Relaxed surfaces of YCu9Si2 (I41/amd)

Miller indices refer to the conventional cell with roughly a = 10.1 Å, c = 6.4 Å. A slab's termination, or an adsorbate's site, needn't be the most stable one. Unless it was free, the lattice is the bulk crystal's, which may come from another functional.

A (110) slab with Cu6Si4 beyond the crystal's formula (Cu33Si10Y3), relaxed in r2SCAN:
46
Lattice="6.3849 0 0 3.1924 7.0142 0 0 0 28.1647" pbc="T T F"
Si 5.246 0.618 7.746
Cu 5.796 2.829 8.028
Cu 1.146 1.11 8.276
Cu 3.467 2.224 8.259
Si 3.197 0.013 8.794
Si 7.922 3.38 8.87
Cu 8.413 5.833 9.261
Cu 6.049 4.749 9.375
Cu 3.629 4.023 9.89
Cu 4.409 6.443 9.993
Cu 2.37 1.742 10.642
Y 5.583 1.778 10.713
Cu 6.831 6.467 11.143
Cu 7.606 4.051 11.168
Cu 5.205 4.677 11.757
Cu 2.806 5.826 11.753
Si 3.234 3.5 12.303
Si 4.804 6.994 12.33
Cu 3.613 1.167 12.879
Cu 1.208 2.333 12.906
Cu 5.99 0.526 13.501
Cu 5.221 2.973 13.507
Cu 4.014 5.261 14.082
Y 7.195 5.261 14.082
Cu 2.028 0.534 14.658
Cu 2.798 2.981 14.663
Cu 4.4 1.174 15.259
Cu 6.805 2.34 15.286
Si 4.804 3.528 15.835
Si 0.041 0.008 15.862
Cu 2.806 4.695 16.412
Cu 5.205 5.844 16.407
Cu 6.831 4.055 17.022
Cu 7.606 6.47 16.996
Y 2.391 1.729 17.452
Cu 5.562 1.765 17.523
Cu 4.409 4.079 18.171
Cu 3.629 6.498 18.275
Cu 6.049 5.772 18.789
Cu 8.413 4.688 18.903
Si 4.729 0.127 19.295
Si 6.39 3.494 19.371
Cu 6.66 1.283 19.906
Cu 4.338 2.397 19.889
Cu 2.603 0.678 20.137
Si 2.053 2.889 20.419

A (110) slab with Cu4Si6 beyond the crystal's formula (Cu31Si12Y3), relaxed in r2SCAN:
46
Lattice="6.3849 0 0 3.1924 7.0142 0 0 0 28.1647" pbc="T T F"
Si 5.322 0.599 7.778
Si 5.851 2.908 7.778
Cu 1.172 1.228 8.286
Cu 3.617 2.279 8.286
Si 3.19 0.078 8.865
Si 1.599 3.429 8.865
Cu 6.001 4.703 9.292
Cu 8.365 5.818 9.292
Cu 3.606 4.051 9.96
Cu 4.375 6.47 9.96
Cu 2.394 1.754 10.643
Y 5.587 1.754 10.751
Cu 7.56 4.052 11.148
Cu 6.806 6.469 11.148
Cu 5.194 4.69 11.751
Cu 2.787 5.831 11.751
Si 3.204 3.509 12.308
Si 4.777 7.012 12.308
Cu 3.593 1.164 12.9
Cu 1.196 2.343 12.9
Cu 5.976 0.528 13.503
Cu 5.197 2.979 13.503
Cu 3.991 5.261 14.082
Y 7.183 5.261 14.082
Cu 2.005 0.528 14.661
Cu 2.784 2.979 14.661
Cu 4.388 1.164 15.265
Cu 6.785 2.343 15.265
Si 4.777 3.509 15.857
Si 3.204 7.012 15.857
Cu 2.787 4.69 16.414
Cu 5.194 5.831 16.414
Cu 6.806 4.052 17.017
Cu 7.56 6.469 17.017
Y 2.394 1.754 17.414
Cu 5.587 1.754 17.522
Cu 4.375 4.051 18.205
Cu 3.606 6.47 18.205
Cu 8.365 4.703 18.873
Cu 6.001 5.818 18.873
Si 4.791 0.078 19.3
Si 6.382 3.429 19.3
Cu 6.809 1.228 19.879
Cu 4.365 2.279 19.879
Si 2.659 0.599 20.387
Si 2.13 2.908 20.387

A (110) slab with Cu14Si4 beyond the crystal's formula (Cu68Si16Y6), relaxed in r2SCAN:
90
Lattice="6.3849 0 0 0 14.0284 0 0 0 28.1647" pbc="T T F"
Cu 5.365 0.533 8.167
Cu 5.827 2.972 8.166
Cu 2.404 8.766 8.223
Cu 1.248 1.318 8.284
Cu 3.559 2.189 8.284
Cu 4.649 7.93 8.26
Cu 0.16 9.607 8.263
Si 1.705 3.571 8.73
Si 3.101 13.964 8.729
Si 0.43 7.427 8.914
Si 4.377 10.107 8.915
Cu 6.289 5.067 9.209
Cu 4.9 12.467 9.209
Cu 2.277 6.05 9.269
Cu 2.527 11.482 9.268
Cu 3.835 4.134 9.719
Cu 0.97 13.4 9.718
Cu 4.571 6.51 10.099
Cu 0.234 11.027 10.101
Cu 2.402 1.753 10.563
Y 5.596 1.753 10.664
Cu 5.596 8.768 10.77
Y 2.402 8.768 10.89
Cu 1.269 4.087 11.043
Cu 3.536 13.449 11.042
Cu 0.537 6.536 11.199
Cu 4.268 10.999 11.2
Cu 5.301 4.683 11.684
Cu 5.889 12.853 11.684
Cu 2.878 5.816 11.77
Cu 1.928 11.719 11.771
Si 1.529 0.012 12.172
Si 3.276 3.495 12.172
Si 4.858 6.961 12.44
Si 6.333 10.576 12.441
Cu 3.582 1.149 12.801
Cu 1.224 2.358 12.801
Cu 0.422 8.214 13.009
Cu 4.383 9.321 13.009
Cu 5.975 0.531 13.411
Cu 5.216 2.977 13.411
Cu 2.798 7.506 13.588
Cu 2.007 10.03 13.589
Y 0.824 5.261 14.082
Cu 4.058 5.261 14.082
Cu 0.746 12.275 14.082
Y 3.981 12.275 14.082
Cu 2.007 0.492 14.576
Cu 2.798 3.015 14.577
Cu 5.216 7.544 14.754
Cu 5.975 9.991 14.754
Cu 4.383 1.2 15.156
Cu 0.422 2.307 15.156
Cu 1.224 8.163 15.363
Cu 3.582 9.372 15.364
Si 4.858 3.561 15.724
Si 6.333 13.974 15.724
Si 3.276 7.026 15.993
Si 1.529 10.509 15.993
Cu 2.878 4.705 16.394
Cu 1.928 12.83 16.394
Cu 5.301 5.838 16.481
Cu 5.889 11.697 16.48
Cu 0.537 3.985 16.965
Cu 4.268 13.55 16.965
Cu 1.269 6.435 17.122
Cu 3.536 11.101 17.122
Y 2.402 1.753 17.274
Cu 5.596 1.753 17.395
Y 5.596 8.768 17.5
Cu 2.402 8.768 17.601
Cu 4.571 4.012 18.066
Cu 0.234 13.523 18.064
Cu 3.835 6.388 18.446
Cu 0.97 11.15 18.447
Cu 2.277 4.471 18.896
Cu 2.527 13.068 18.896
Cu 6.289 5.454 18.956
Cu 4.9 12.083 18.956
Si 4.377 0.415 19.25
Si 0.43 3.094 19.251
Si 1.705 6.95 19.435
Si 3.101 10.586 19.436
Cu 0.16 0.915 19.901
Cu 2.404 1.755 19.941
Cu 4.649 2.592 19.905
Cu 3.559 8.333 19.881
Cu 1.248 9.203 19.881
Cu 5.827 7.549 19.998
Cu 5.365 9.988 19.998

A (110) slab with Cu8Si2 beyond the crystal's formula (Cu35Si8Y3), relaxed in r2SCAN:
46
Lattice="6.3849 0 0 3.1924 7.0142 0 0 0 28.1647" pbc="T T F"
Cu 5.33 0.601 8.003
Cu 5.844 2.906 8.003
Cu 1.256 1.226 8.267
Cu 3.533 2.281 8.267
Si 3.214 0.082 8.874
Si 1.575 3.425 8.874
Cu 6.026 4.792 9.397
Cu 8.34 5.73 9.397
Cu 3.666 4.04 9.904
Cu 4.315 6.481 9.904
Y 5.587 1.754 10.648
Cu 2.394 1.754 10.651
Cu 7.56 4.024 11.189
Cu 6.806 6.497 11.189
Cu 5.191 4.705 11.762
Cu 2.791 5.817 11.762
Si 3.21 3.519 12.318
Si 4.771 7.002 12.318
Cu 3.59 1.194 12.905
Cu 1.199 2.313 12.905
Cu 5.962 0.524 13.487
Cu 5.211 2.983 13.487
Cu 3.991 5.261 14.082
Y 7.183 5.261 14.082
Cu 2.019 0.524 14.677
Cu 2.77 2.983 14.677
Cu 4.391 1.194 15.26
Cu 6.783 2.313 15.26
Si 4.771 3.519 15.846
Si 3.21 7.002 15.846
Cu 2.791 4.705 16.402
Cu 5.191 5.817 16.402
Cu 6.806 4.024 16.975
Cu 7.56 6.497 16.975
Y 2.394 1.754 17.516
Cu 5.587 1.754 17.514
Cu 4.315 4.04 18.261
Cu 3.666 6.481 18.261
Cu 8.34 4.792 18.768
Cu 6.026 5.73 18.768
Si 4.767 0.082 19.29
Si 6.406 3.425 19.29
Cu 6.726 1.226 19.898
Cu 4.448 2.281 19.898
Cu 2.651 0.601 20.161
Cu 2.137 2.906 20.161
